Relaxed structures from a DFT study of Ru at the Σ9 (221)[1-10] symmetric tilt grain boundary in bcc Mo

They can include metastable forms and reference structures, such as a clean host or a free molecule. Learned potentials proposed many of the starting structures, and made any amorphous part.

A periodic cell (143 Mo and 1 Ru atoms), relaxed in r2SCAN with the first 21 atoms held:
144
Lattice="6.6838 6.6838 0 -6.6838 6.6838 0 0 0 25.7116" pbc="T T T"
Mo -2.228 5.874 0.525
Mo 2.228 5.874 0.525
Mo 0 12.558 0.525
Mo 0 4.36 0.55
Mo -2.228 11.044 0.55
Mo 2.228 11.044 0.55
Mo -2.228 2.847 0.97
Mo 2.228 2.847 0.97
Mo 0 9.531 0.97
Mo 0 1.44 1.784
Mo -2.228 8.124 1.784
Mo 2.228 8.124 1.784
Mo -2.228 5.255 23.908
Mo 2.228 5.255 23.908
Mo 0 11.939 23.908
Mo -4.456 6.87 24.622
Mo 0 6.87 24.622
Mo 4.456 6.87 24.622
Mo 0 1.664 24.924
Mo -2.228 8.348 24.924
Mo 2.228 8.348 24.924
Mo -4.455 6.612 2.28
Mo 0 6.613 2.279
Mo 4.457 6.612 2.279
Mo -2.228 5.048 2.84
Mo 2.228 5.048 2.84
Mo 0 11.732 2.84
Mo 2.228 10.284 3.25
Mo 0 3.599 3.252
Mo -2.228 10.283 3.252
Mo -4.455 8.801 3.809
Mo 0.001 8.802 3.811
Mo 4.456 8.802 3.811
Mo 0 0.647 4.37
Mo -2.229 7.332 4.37
Mo 2.228 7.332 4.37
Mo -4.456 5.828 4.882
Mo 0.001 5.829 4.882
Mo 4.456 5.83 4.882
Mo -2.229 4.336 5.394
Mo 2.228 4.338 5.394
Mo 0 11.02 5.394
Mo 0 2.854 5.925
Mo -2.227 9.538 5.925
Mo 2.229 9.535 5.932
Mo -4.456 8.056 6.446
Mo -0.001 8.053 6.444
Mo 4.456 8.053 6.444
Mo -2.227 6.562 6.981
Mo 2.228 6.563 6.983
Mo 0 13.247 6.981
Mo -4.454 5.084 7.508
Mo 0.001 5.08 7.506
Mo 4.457 5.08 7.506
Mo -2.228 3.589 8.024
Mo 2.228 3.589 8.022
Mo 0.001 10.272 8.024
Mo -0.003 2.111 8.536
Mo -2.224 8.795 8.535
Mo 2.228 8.802 8.53
Mo -4.455 7.297 9.084
Mo 0.004 7.297 9.087
Mo 4.453 7.298 9.088
Mo -2.222 5.818 9.601
Mo 2.228 5.825 9.601
Mo -0.006 12.502 9.601
Mo 0.007 4.344 10.168
Mo -2.232 11.028 10.167
Mo 2.229 11.024 10.168
Mo 2.228 2.847 10.638
Mo -2.238 2.848 10.652
Mo 0.011 9.531 10.652
Mo 0 1.429 11.048
Mo -2.225 8.112 11.048
Mo 2.23 8.102 11.07
Mo -4.455 6.493 11.762
Mo 0.036 6.505 11.789
Mo 4.421 6.507 11.789
Mo -2.213 5.025 12.079
Mo 2.231 5.014 12.085
Mo -0.012 11.708 12.079
Mo -0.008 0.804 13.377
Mo -2.218 2.304 13.394
Mo 2.227 2.316 13.405
Mo -2.22 7.489 13.377
Ru 2.228 7.457 13.384
Mo -0.012 8.988 13.394
Mo 0.013 3.829 13.819
Mo -2.245 10.513 13.82
Mo 2.226 10.468 13.818
Mo -2.225 5.227 14.644
Mo 2.225 5.223 14.635
Mo -0.007 11.911 14.643
Mo -4.457 6.741 15.121
Mo 0.029 6.759 15.116
Mo 4.424 6.758 15.115
Mo -0.004 1.623 15.691
Mo -2.227 8.307 15.692
Mo 2.226 8.318 15.677
Mo -2.235 3.067 16.101
Mo 2.227 3.064 16.114
Mo 0.005 9.751 16.101
Mo -4.457 4.558 16.654
Mo 0.002 4.559 16.654
Mo 4.451 4.559 16.653
Mo -2.226 6.027 17.214
Mo 2.226 6.033 17.217
Mo -0.006 12.711 17.214
Mo -4.457 7.531 17.726
Mo 0.003 7.53 17.723
Mo 4.45 7.53 17.723
Mo -0.004 2.338 18.245
Mo -2.227 9.022 18.245
Mo 2.226 9.027 18.252
Mo -2.229 3.824 18.771
Mo 2.227 3.824 18.77
Mo -0.001 10.508 18.772
Mo -4.458 5.309 19.291
Mo -0.003 5.307 19.294
Mo 4.455 5.307 19.294
Mo -0.002 0.117 19.827
Mo -2.228 6.801 19.828
Mo 2.227 6.799 19.828
Mo -4.456 8.281 20.353
Mo -0.001 8.281 20.354
Mo 4.457 8.282 20.354
Mo 0.001 3.093 20.867
Mo -2.23 9.777 20.867
Mo 2.227 9.775 20.864
Mo -2.229 4.568 21.388
Mo 2.227 4.569 21.387
Mo 0 11.252 21.388
Mo -4.457 6.067 21.931
Mo -0.001 6.067 21.933
Mo 4.455 6.067 21.933
Mo -0.001 0.861 22.446
Mo -2.23 7.545 22.446
Mo 2.227 7.545 22.446
Mo -2.228 2.342 23.004
Mo 2.227 2.341 23.01
Mo -0.001 9.026 23.006
Mo -0.002 3.827 23.494
Mo -2.229 10.511 23.494
Mo 2.227 10.511 23.494

A periodic cell (143 Mo and 1 Ru atoms), relaxed in r2SCAN with the first 21 atoms held:
144
Lattice="6.6838 6.6838 0 -6.6838 6.6838 0 0 0 25.7116" pbc="T T T"
Mo -2.228 5.874 0.525
Mo 2.228 5.874 0.525
Mo 0 12.558 0.525
Mo 0 4.36 0.55
Mo -2.228 11.044 0.55
Mo 2.228 11.044 0.55
Mo -2.228 2.847 0.97
Mo 2.228 2.847 0.97
Mo 0 9.531 0.97
Mo 0 1.44 1.784
Mo -2.228 8.124 1.784
Mo 2.228 8.124 1.784
Mo -2.228 5.255 23.908
Mo 2.228 5.255 23.908
Mo 0 11.939 23.908
Mo -4.456 6.87 24.622
Mo 0 6.87 24.622
Mo 4.456 6.87 24.622
Mo 0 1.664 24.924
Mo -2.228 8.348 24.924
Mo 2.228 8.348 24.924
Mo -4.456 6.61 2.282
Mo 0 6.611 2.281
Mo 4.456 6.611 2.283
Mo -2.228 5.045 2.84
Mo 2.228 5.045 2.841
Mo 0 11.73 2.84
Mo 0 3.596 3.256
Mo -2.228 10.28 3.253
Mo 2.228 10.28 3.253
Mo -4.456 8.799 3.809
Mo 0 8.798 3.809
Mo 4.456 8.799 3.809
Mo 0 0.644 4.373
Mo -2.229 7.328 4.372
Mo 2.228 7.328 4.373
Mo -4.456 5.826 4.881
Mo 0 5.824 4.883
Mo 4.457 5.826 4.881
Mo -2.229 4.333 5.398
Mo 2.228 4.333 5.398
Mo 0 11.015 5.395
Mo 0 2.848 5.928
Mo -2.229 9.533 5.925
Mo 2.23 9.533 5.926
Mo -4.456 8.049 6.449
Mo 0 8.046 6.448
Mo 4.456 8.049 6.449
Mo -2.232 6.554 6.983
Mo 2.232 6.554 6.983
Mo 0 13.242 6.978
Mo -4.461 5.073 7.51
Mo 0.001 5.074 7.511
Mo 4.464 5.074 7.511
Mo -2.233 3.581 8.03
Mo 2.235 3.581 8.03
Mo 0 10.264 8.024
Mo 0.001 2.105 8.535
Mo -2.228 8.785 8.536
Mo 2.229 8.785 8.536
Mo -4.459 7.282 9.1
Mo 0.001 7.273 9.074
Mo 4.46 7.281 9.1
Mo -2.242 5.807 9.604
Mo 2.242 5.806 9.605
Mo 0 12.502 9.605
Mo 0.001 4.327 10.173
Mo -2.198 11.017 10.18
Mo 2.199 11.018 10.18
Mo -2.236 2.842 10.645
Mo 2.236 2.842 10.645
Mo 0 9.511 10.623
Mo 0.001 1.435 11.036
Mo -2.212 8.111 11.047
Mo 2.215 8.112 11.047
Mo -4.484 6.445 11.829
Mo 4.486 6.447 11.827
Mo 0.001 6.489 11.768
Mo -2.242 5.021 12.075
Mo 2.245 5.021 12.075
Ru 0.001 11.595 12.086
Mo 0 0.815 13.348
Mo -2.232 2.327 13.402
Mo 2.23 2.327 13.402
Mo -2.235 7.488 13.371
Mo 2.236 7.487 13.371
Mo 0 9.008 13.374
Mo -0.002 3.835 13.799
Mo -2.221 10.52 13.803
Mo 2.218 10.519 13.805
Mo -2.235 5.242 14.641
Mo 2.232 5.241 14.642
Mo -0.001 11.928 14.596
Mo -4.465 6.748 15.134
Mo 4.464 6.748 15.134
Mo -0.001 6.757 15.128
Mo -0.001 1.621 15.669
Mo -2.224 8.321 15.682
Mo 2.222 8.321 15.682
Mo -2.229 3.078 16.095
Mo 2.228 3.078 16.095
Mo -0.001 9.775 16.09
Mo -4.464 4.563 16.652
Mo -0.001 4.557 16.654
Mo 4.462 4.564 16.652
Mo -2.229 6.03 17.219
Mo 2.226 6.03 17.219
Mo -0.002 12.724 17.225
Mo -4.457 7.536 17.724
Mo -0.001 7.535 17.726
Mo 4.455 7.536 17.724
Mo -0.002 2.347 18.241
Mo -2.229 9.027 18.238
Mo 2.225 9.027 18.238
Mo -2.23 3.828 18.77
Mo 2.228 3.827 18.769
Mo -0.001 10.513 18.769
Mo -4.457 5.31 19.294
Mo -0.002 5.311 19.293
Mo 4.453 5.309 19.295
Mo -0.001 0.117 19.824
Mo -2.229 6.803 19.828
Mo 2.227 6.803 19.827
Mo -4.455 8.284 20.351
Mo 0 8.285 20.351
Mo 4.455 8.284 20.351
Mo -0.001 3.093 20.864
Mo -2.229 9.779 20.866
Mo 2.227 9.779 20.866
Mo -2.228 4.57 21.387
Mo 2.226 4.57 21.387
Mo -0.001 11.255 21.387
Mo -4.457 6.069 21.931
Mo -0.001 6.068 21.932
Mo 4.455 6.069 21.932
Mo -0.001 0.863 22.447
Mo -2.229 7.546 22.446
Mo 2.227 7.546 22.446
Mo -2.229 2.343 23.007
Mo 2.228 2.343 23.007
Mo -0.001 9.026 23.008
Mo -0.001 3.828 23.495
Mo -2.229 10.511 23.493
Mo 2.227 10.512 23.494

A periodic cell (144 Mo and 1 Ru atoms), relaxed in r2SCAN with the first 21 atoms held:
145
Lattice="6.6838 6.6838 0 -6.6838 6.6838 0 0 0 25.7116" pbc="T T T"
Mo -2.228 5.874 0.525
Mo 2.228 5.874 0.525
Mo 0 12.558 0.525
Mo 0 4.36 0.55
Mo -2.228 11.044 0.55
Mo 2.228 11.044 0.55
Mo -2.228 2.847 0.97
Mo 2.228 2.847 0.97
Mo 0 9.531 0.97
Mo 0 1.44 1.784
Mo -2.228 8.124 1.784
Mo 2.228 8.124 1.784
Mo -2.228 5.255 23.908
Mo 2.228 5.255 23.908
Mo 0 11.939 23.908
Mo -4.456 6.87 24.622
Mo 0 6.87 24.622
Mo 4.456 6.87 24.622
Mo 0 1.664 24.924
Mo -2.228 8.348 24.924
Mo 2.228 8.348 24.924
Mo -4.455 6.606 2.257
Mo 0.001 6.605 2.257
Mo 4.456 6.607 2.253
Mo -2.227 5.037 2.825
Mo 2.229 5.039 2.826
Mo 0 11.722 2.825
Mo -0.002 3.593 3.235
Mo -2.227 10.276 3.228
Mo 2.231 10.277 3.235
Mo -4.457 8.791 3.787
Mo 0.004 8.791 3.786
Mo 4.457 8.791 3.781
Mo 0.001 0.634 4.341
Mo -2.228 7.317 4.342
Mo 2.228 7.319 4.341
Mo -4.456 5.811 4.849
Mo 0.001 5.814 4.849
Mo 4.457 5.817 4.847
Mo -2.228 4.323 5.366
Mo 2.224 4.32 5.356
Mo 0.004 11.002 5.355
Mo -0.01 2.836 5.891
Mo -2.227 9.518 5.878
Mo 2.24 9.52 5.892
Mo -4.463 8.03 6.405
Mo 0.008 8.03 6.406
Mo 4.456 8.04 6.407
Mo -2.227 6.532 6.934
Mo 2.227 6.545 6.937
Mo 0.003 13.229 6.938
Mo 4.458 5.076 7.424
Mo -4.462 5.047 7.465
Mo 0.01 5.046 7.465
Mo -2.226 3.571 7.997
Mo 2.21 3.556 7.961
Mo 0.02 10.239 7.961
Mo -2.228 8.756 8.443
Mo -0.011 2.078 8.5
Mo 2.241 8.762 8.499
Mo -4.462 7.256 9.029
Mo 0.009 7.256 9.029
Mo 4.457 7.294 9.039
Mo -2.227 5.736 9.534
Mo 2.222 5.798 9.566
Mo 0.008 12.482 9.566
Mo -2.227 11.037 9.887
Mo 0.018 4.308 10.145
Mo 2.212 10.991 10.143
Mo -2.228 2.81 10.617
Mo 2.201 2.806 10.554
Mo 0.028 9.49 10.553
Mo -2.227 7.907 10.914
Mo 0.021 1.408 11.038
Mo 2.211 8.092 11.039
Mo 4.458 6.462 11.728
Mo -4.433 6.46 11.773
Mo -0.021 6.458 11.775
Mo -2.227 4.991 12.063
Mo 2.242 5.003 12.088
Ru -2.225 10.085 12.124
Mo -0.01 11.687 12.088
Mo -0.03 0.79 13.381
Mo -2.227 2.318 13.41
Mo 2.261 7.474 13.382
Mo -2.228 7.594 13.369
Mo 2.177 2.322 13.478
Mo 0.053 9.007 13.477
Mo -0.004 3.84 13.878
Mo 2.23 10.522 13.877
Mo -2.228 10.646 14.369
Mo -2.227 5.283 14.633
Mo 2.185 5.288 14.729
Mo 0.042 11.973 14.729
Mo -4.444 6.795 15.15
Mo -0.01 6.799 15.15
Mo 4.456 6.808 15.194
Mo -0.012 1.652 15.718
Mo 2.24 8.335 15.719
Mo -2.228 8.321 15.755
Mo -2.228 3.114 16.129
Mo 2.188 3.091 16.185
Mo 0.041 9.775 16.186
Mo -4.438 4.58 16.701
Mo -0.017 4.58 16.702
Mo 4.456 4.609 16.824
Mo -2.229 6.049 17.248
Mo 2.211 6.066 17.278
Mo 0.015 12.751 17.278
Mo -4.457 7.554 17.77
Mo 0 7.553 17.77
Mo 4.456 7.574 17.787
Mo -0.015 2.362 18.283
Mo -2.228 9.039 18.306
Mo 2.242 9.046 18.285
Mo 2.215 3.842 18.826
Mo -2.228 3.852 18.81
Mo 0.014 10.526 18.827
Mo -4.453 5.326 19.329
Mo -0.005 5.325 19.33
Mo 4.455 5.333 19.346
Mo 0.004 0.137 19.87
Mo -2.228 6.816 19.863
Mo 2.224 6.82 19.869
Mo -4.458 8.299 20.384
Mo 0.003 8.298 20.385
Mo 4.457 8.3 20.391
Mo -0.005 3.108 20.899
Mo -2.229 9.79 20.904
Mo 2.234 9.792 20.9
Mo -2.229 4.582 21.41
Mo 2.226 4.581 21.414
Mo 0.001 11.265 21.414
Mo -4.454 6.079 21.959
Mo -0.002 6.08 21.959
Mo 4.455 6.083 21.965
Mo 0.001 0.872 22.465
Mo -2.229 7.555 22.463
Mo 2.226 7.556 22.465
Mo -2.227 2.354 23.038
Mo 2.227 2.351 23.032
Mo 0.001 9.036 23.031
Mo -0.001 3.833 23.51
Mo -2.228 10.514 23.511
Mo 2.227 10.516 23.511

A periodic cell (143 Mo and 1 Ru atoms), relaxed in r2SCAN with the first 21 atoms held:
144
Lattice="6.6838 6.6838 0 -6.6838 6.6838 0 0 0 25.7116" pbc="T T T"
Mo -2.228 5.874 0.525
Mo 2.228 5.874 0.525
Mo 0 12.558 0.525
Mo 0 4.36 0.55
Mo -2.228 11.044 0.55
Mo 2.228 11.044 0.55
Mo -2.228 2.847 0.97
Mo 2.228 2.847 0.97
Mo 0 9.531 0.97
Mo 0 1.44 1.784
Mo -2.228 8.124 1.784
Mo 2.228 8.124 1.784
Mo -2.228 5.255 23.908
Mo 2.228 5.255 23.908
Mo 0 11.939 23.908
Mo -4.456 6.87 24.622
Mo 0 6.87 24.622
Mo 4.456 6.87 24.622
Mo 0 1.664 24.924
Mo -2.228 8.348 24.924
Mo 2.228 8.348 24.924
Mo -4.455 6.6 2.281
Mo 0.001 6.6 2.28
Mo 4.457 6.599 2.28
Mo -2.227 5.03 2.837
Mo 2.228 5.029 2.837
Mo -0.001 11.714 2.837
Mo 0 3.583 3.257
Mo -2.228 10.266 3.257
Mo 2.228 10.268 3.254
Mo -4.455 8.778 3.81
Mo 0.001 8.78 3.809
Mo 4.457 8.78 3.808
Mo 0.001 0.621 4.372
Mo -2.229 7.305 4.372
Mo 2.228 7.305 4.371
Mo -4.456 5.799 4.884
Mo 0.001 5.799 4.883
Mo 4.455 5.799 4.883
Mo -2.228 4.305 5.393
Mo 2.228 4.305 5.392
Mo 0 10.989 5.394
Mo -0.001 2.816 5.926
Mo -2.226 9.5 5.926
Mo 2.229 9.5 5.92
Mo -4.456 8.016 6.449
Mo -0.004 8.012 6.444
Mo 4.46 8.012 6.443
Mo -2.223 6.512 6.988
Mo 2.228 6.516 6.986
Mo -0.005 13.197 6.988
Mo -4.454 5.037 7.514
Mo 0.004 5.033 7.511
Mo 4.454 5.033 7.511
Mo -2.229 3.532 8.035
Mo 2.229 3.53 8.018
Mo 0.003 10.216 8.035
Mo -0.011 2.057 8.531
Mo -2.215 8.741 8.531
Mo 2.229 8.755 8.471
Mo -4.455 7.222 9.091
Mo 0.019 7.235 9.105
Mo 4.438 7.235 9.105
Mo -2.21 5.761 9.612
Mo 2.228 5.755 9.611
Mo -0.016 12.445 9.612
Mo -0.001 4.276 10.191
Mo 2.23 10.918 10.171
Mo -2.224 10.961 10.191
Mo 2.229 2.774 10.598
Mo -2.25 2.758 10.652
Mo 0.022 9.442 10.651
Ru 2.227 7.998 10.923
Mo -0.008 1.386 11.011
Mo -2.217 8.07 11.011
Mo -4.452 6.448 11.802
Mo 2.232 4.89 12.048
Mo -2.255 4.936 12.063
Mo 4.454 6.31 12.148
Mo 0.035 11.621 12.063
Mo 0.01 6.307 12.152
Mo 2.234 7.633 13.244
Mo -0.007 0.861 13.35
Mo -2.209 7.545 13.349
Mo 2.232 2.366 13.422
Mo -2.213 2.421 13.461
Mo -0.005 9.105 13.46
Mo -0.004 3.899 13.844
Mo -2.218 10.582 13.843
Mo 2.231 10.602 13.853
Mo -2.214 5.333 14.626
Mo 2.231 5.366 14.577
Mo -0.009 12.017 14.626
Mo -4.452 6.807 15.13
Mo 0.021 6.82 15.131
Mo 4.443 6.819 15.13
Mo 0.008 1.678 15.686
Mo -2.23 8.362 15.685
Mo 2.231 8.357 15.661
Mo -2.223 3.135 16.101
Mo 2.231 3.141 16.082
Mo 0.002 9.819 16.101
Mo -4.453 4.614 16.661
Mo 0.011 4.615 16.654
Mo 4.45 4.615 16.655
Mo -2.223 6.083 17.218
Mo 2.23 6.084 17.209
Mo -0.001 12.767 17.218
Mo -4.453 7.579 17.73
Mo 0.005 7.582 17.726
Mo 4.455 7.582 17.726
Mo 0.004 2.385 18.243
Mo -2.228 9.069 18.243
Mo 2.229 9.068 18.24
Mo -2.224 3.865 18.773
Mo 2.23 3.865 18.772
Mo 0 10.549 18.774
Mo -4.455 5.345 19.293
Mo 0.002 5.345 19.293
Mo 4.455 5.345 19.293
Mo 0.001 0.151 19.83
Mo -2.226 6.834 19.83
Mo 2.229 6.833 19.826
Mo -4.454 8.312 20.354
Mo 0.001 8.311 20.352
Mo 4.458 8.312 20.352
Mo 0.002 3.119 20.869
Mo -2.227 9.803 20.869
Mo 2.229 9.802 20.868
Mo -2.227 4.591 21.384
Mo 2.228 4.592 21.385
Mo 0 11.275 21.384
Mo -4.456 6.086 21.934
Mo 0.001 6.086 21.935
Mo 4.456 6.086 21.935
Mo 0 0.876 22.447
Mo -2.228 7.56 22.447
Mo 2.228 7.561 22.447
Mo -2.227 2.355 23.007
Mo 2.229 2.354 23.008
Mo 0.001 9.039 23.009
Mo -0.001 3.835 23.492
Mo -2.229 10.519 23.492
Mo 2.228 10.519 23.493

A periodic cell (143 Mo and 1 Ru atoms), relaxed in r2SCAN with the first 21 atoms held:
144
Lattice="6.6838 6.6838 0 -6.6838 6.6838 0 0 0 25.7116" pbc="T T T"
Mo -2.228 5.874 0.525
Mo 2.228 5.874 0.525
Mo 0 12.558 0.525
Mo 0 4.36 0.55
Mo -2.228 11.044 0.55
Mo 2.228 11.044 0.55
Mo -2.228 2.847 0.97
Mo 2.228 2.847 0.97
Mo 0 9.531 0.97
Mo 0 1.44 1.784
Mo -2.228 8.124 1.784
Mo 2.228 8.124 1.784
Mo -2.228 5.255 23.908
Mo 2.228 5.255 23.908
Mo 0 11.939 23.908
Mo -4.456 6.87 24.622
Mo 0 6.87 24.622
Mo 4.456 6.87 24.622
Mo 0 1.664 24.924
Mo -2.228 8.348 24.924
Mo 2.228 8.348 24.924
Mo -4.457 6.631 2.282
Mo -0.001 6.632 2.283
Mo 4.455 6.632 2.281
Mo -2.23 5.074 2.847
Mo 2.229 5.075 2.848
Mo 0 11.759 2.848
Mo 0.001 3.626 3.247
Mo -2.228 10.309 3.248
Mo 2.229 10.309 3.248
Mo -4.458 8.837 3.809
Mo 0 8.837 3.811
Mo 4.457 8.837 3.809
Mo -0.001 0.693 4.368
Mo -2.228 7.376 4.368
Mo 2.226 7.375 4.367
Mo -4.457 5.878 4.885
Mo 0 5.875 4.882
Mo 4.457 5.877 4.885
Mo -2.226 4.39 5.394
Mo 2.226 4.391 5.394
Mo -0.001 11.072 5.393
Mo -0.001 2.911 5.93
Mo -2.23 9.596 5.926
Mo 2.229 9.596 5.926
Mo -4.454 8.12 6.449
Mo 4.452 8.12 6.449
Mo -0.001 8.118 6.451
Mo -2.228 6.632 6.978
Mo 2.227 6.632 6.977
Mo 0 13.317 6.982
Mo -4.46 5.148 7.502
Mo 0 5.149 7.504
Mo 4.461 5.149 7.503
Mo -2.232 3.669 8.03
Mo 2.231 3.669 8.03
Mo -0.001 10.354 8.028
Mo -0.001 2.197 8.552
Mo -2.227 8.879 8.561
Mo 2.226 8.878 8.561
Mo -4.453 7.389 9.073
Mo 0 7.388 9.079
Mo 4.452 7.388 9.073
Mo -2.227 5.891 9.584
Mo 2.226 5.891 9.584
Mo 0 12.592 9.593
Mo -2.215 11.117 10.149
Mo 2.214 11.118 10.148
Mo -0.001 4.424 10.165
Mo -2.231 2.955 10.688
Mo 2.227 2.955 10.689
Mo -0.001 9.658 10.705
Mo -0.001 1.522 11.104
Mo -2.214 8.204 11.095
Mo 2.214 8.204 11.095
Mo -4.456 6.644 11.678
Mo -0.001 6.624 11.71
Mo 4.455 6.644 11.679
Mo -2.242 5.131 12.107
Mo 2.239 5.133 12.108
Mo 0 11.833 12.2
Mo -2.226 10.462 13
Mo 2.223 10.463 13.001
Mo -0.001 0.775 13.426
Mo -2.226 2.294 13.404
Mo 2.227 2.291 13.404
Mo -2.234 7.446 13.424
Mo 2.232 7.449 13.423
Mo -0.001 8.984 13.421
Mo 0.001 3.788 13.749
Mo -2.246 5.129 14.681
Mo 2.249 5.13 14.681
Ru 0.001 11.682 14.724
Mo -4.501 6.584 15.03
Mo 4.502 6.582 15.028
Mo 0.001 6.65 15.096
Mo 0 1.556 15.722
Mo -2.229 8.243 15.722
Mo 2.229 8.242 15.722
Mo -2.232 2.983 16.116
Mo 2.233 2.983 16.116
Mo 0.001 9.632 16.156
Mo 0 4.481 16.64
Mo -2.202 11.157 16.625
Mo 2.204 11.157 16.624
Mo -2.244 5.96 17.197
Mo 2.244 5.96 17.197
Mo 0 12.644 17.211
Mo -4.464 7.448 17.704
Mo 0 7.442 17.734
Mo 4.465 7.449 17.704
Mo 0 2.275 18.245
Mo -2.231 8.953 18.253
Mo 2.231 8.952 18.253
Mo -2.229 3.756 18.766
Mo 2.23 3.757 18.766
Mo 0.001 10.439 18.772
Mo 4.458 5.25 19.285
Mo -4.458 5.25 19.284
Mo 0 5.251 19.282
Mo 0 0.061 19.829
Mo -2.232 6.743 19.823
Mo 2.232 6.743 19.823
Mo -4.458 8.233 20.347
Mo 4.46 8.233 20.348
Mo 0 8.231 20.351
Mo -0.001 3.05 20.863
Mo -2.229 9.733 20.863
Mo 2.228 9.733 20.863
Mo -2.229 4.529 21.38
Mo 2.229 4.529 21.38
Mo 0 11.214 21.381
Mo -4.457 6.036 21.932
Mo 0 6.035 21.929
Mo 4.456 6.036 21.931
Mo 0 0.835 22.438
Mo -2.23 7.518 22.437
Mo 2.23 7.518 22.438
Mo -2.229 2.321 23.008
Mo 2.228 2.322 23.008
Mo 0 9.004 23.008
Mo -0.001 3.813 23.489
Mo -2.228 10.497 23.49
Mo 2.226 10.498 23.49

A periodic cell (143 Mo and 1 Ru atoms), relaxed in r2SCAN with the first 21 atoms held:
144
Lattice="6.6838 6.6838 0 -6.6838 6.6838 0 0 0 25.7116" pbc="T T T"
Mo -2.228 5.874 0.525
Mo 2.228 5.874 0.525
Mo 0 12.558 0.525
Mo 0 4.36 0.55
Mo -2.228 11.044 0.55
Mo 2.228 11.044 0.55
Mo -2.228 2.847 0.97
Mo 2.228 2.847 0.97
Mo 0 9.531 0.97
Mo 0 1.44 1.784
Mo -2.228 8.124 1.784
Mo 2.228 8.124 1.784
Mo -2.228 5.255 23.908
Mo 2.228 5.255 23.908
Mo 0 11.939 23.908
Mo -4.456 6.87 24.622
Mo 0 6.87 24.622
Mo 4.456 6.87 24.622
Mo 0 1.664 24.924
Mo -2.228 8.348 24.924
Mo 2.228 8.348 24.924
Mo -4.456 6.607 2.277
Mo 0 6.608 2.276
Mo 4.457 6.608 2.279
Mo -2.228 5.042 2.84
Mo 2.228 5.042 2.84
Mo 0 11.725 2.838
Mo 0 3.594 3.252
Mo -2.229 10.277 3.251
Mo 2.229 10.277 3.252
Mo -4.456 8.794 3.808
Mo 0 8.792 3.809
Mo 4.458 8.794 3.807
Mo 0 0.641 4.373
Mo -2.229 7.321 4.369
Mo 2.228 7.322 4.369
Mo -4.458 5.82 4.881
Mo 0.001 5.817 4.881
Mo 4.459 5.82 4.88
Mo -2.228 4.323 5.394
Mo 2.228 4.323 5.394
Mo 0 11.012 5.386
Mo 0.001 2.839 5.925
Mo -2.231 9.524 5.922
Mo 2.232 9.524 5.922
Mo 0 8.041 6.443
Mo -4.451 8.04 6.452
Mo 4.451 8.04 6.452
Mo -2.231 6.546 6.98
Mo 2.232 6.546 6.98
Mo 0 13.232 6.991
Mo -4.456 5.06 7.508
Mo 0.002 5.056 7.504
Mo 4.459 5.06 7.508
Mo -2.227 3.567 8.026
Mo 2.229 3.567 8.026
Mo 0.001 10.261 7.985
Mo 0.001 2.082 8.537
Mo -2.213 8.783 8.536
Mo 2.214 8.784 8.536
Mo 0.001 7.238 9.054
Mo -4.447 7.274 9.101
Mo 4.449 7.275 9.102
Mo -2.23 5.809 9.6
Mo 2.232 5.809 9.6
Mo 0.001 12.456 9.596
Mo 0.002 4.308 10.172
Mo -2.253 11.015 10.171
Mo 2.257 11.017 10.173
Ru 0 9.492 10.542
Mo -2.228 2.834 10.649
Mo 2.23 2.833 10.65
Mo 0.002 1.384 11.038
Mo 2.212 8.126 11.05
Mo -2.208 8.125 11.051
Mo 0.002 6.539 11.725
Mo -4.481 6.425 11.827
Mo 4.483 6.426 11.826
Mo -2.208 5.02 12.077
Mo 2.214 5.019 12.076
Mo 0.001 11.575 12.073
Mo 0 0.842 13.366
Mo -2.231 2.342 13.411
Mo 2.23 2.342 13.41
Mo -2.231 7.507 13.364
Mo 2.233 7.508 13.363
Mo 0 9.031 13.39
Mo -0.003 3.855 13.799
Mo -2.242 10.539 13.855
Mo 2.239 10.539 13.857
Mo -2.233 5.262 14.644
Mo 2.228 5.262 14.643
Mo -0.002 11.96 14.605
Mo -4.456 6.773 15.14
Mo -0.001 6.785 15.11
Mo 4.454 6.772 15.139
Mo -0.001 1.646 15.69
Mo -2.228 8.332 15.688
Mo 2.225 8.332 15.688
Mo -2.225 3.096 16.105
Mo 2.223 3.097 16.105
Mo -0.001 9.782 16.092
Mo -4.462 4.579 16.662
Mo -0.001 4.578 16.659
Mo 4.459 4.58 16.661
Mo -2.226 6.049 17.221
Mo 2.222 6.049 17.22
Mo -0.002 12.732 17.218
Mo -4.457 7.55 17.733
Mo -0.001 7.55 17.728
Mo 4.455 7.55 17.732
Mo -0.002 2.357 18.247
Mo -2.229 9.041 18.241
Mo 2.225 9.04 18.241
Mo -2.23 3.841 18.775
Mo 2.228 3.84 18.775
Mo -0.001 10.523 18.774
Mo -4.458 5.322 19.295
Mo -0.002 5.321 19.297
Mo 4.454 5.322 19.295
Mo -0.001 0.128 19.832
Mo -2.229 6.813 19.831
Mo 2.226 6.813 19.831
Mo -4.456 8.294 20.354
Mo 0 8.294 20.353
Mo 4.455 8.295 20.355
Mo -0.001 3.103 20.87
Mo -2.229 9.787 20.871
Mo 2.227 9.787 20.871
Mo -2.229 4.578 21.389
Mo 2.227 4.579 21.389
Mo -0.001 11.262 21.388
Mo -4.457 6.076 21.936
Mo -0.001 6.076 21.935
Mo 4.455 6.076 21.936
Mo -0.001 0.868 22.449
Mo -2.229 7.552 22.447
Mo 2.227 7.552 22.448
Mo -2.229 2.347 23.011
Mo 2.227 2.347 23.011
Mo -0.001 9.031 23.011
Mo -0.001 3.831 23.494
Mo -2.229 10.514 23.495
Mo 2.226 10.514 23.494
